Relaxed structures: AuAl with Sn on 4 of 12 Al sites

The cell and atoms relaxed within their starting symmetry. The learned potential PET-MAD chose the sites of any additives.

The crystal (Al8Au12Sn4), relaxed in r2SCAN:
{"group": "P-1", "cell": {"a": 7.215, "b": 7.755, "c": 9.595, "alpha": 112.93, "beta": 100.52, "gamma": 104.1}, "sites": [["Al", "2i", 0.0566, 0.7961, 0.4771], ["Al", "2i", 0.1568, 0.2975, 0.2104], ["Al", "2i", 0.4178, 0.8306, 0.8332], ["Al", "2i", 0.4729, 0.3464, 0.5545], ["Au", "2i", 0.1165, 0.5357, 0.7985], ["Au", "2i", 0.1507, 0.0377, 0.3508], ["Au", "2i", 0.1991, 0.9773, 0.0167], ["Au", "2i", 0.2043, 0.5046, 0.5074], ["Au", "2i", 0.4382, 0.9548, 0.6206], ["Au", "2i", 0.4699, 0.4741, 0.1496], ["Sn", "2i", 0.207, 0.6827, 0.1365], ["Sn", "2i", 0.2539, 0.1713, 0.8222]]}
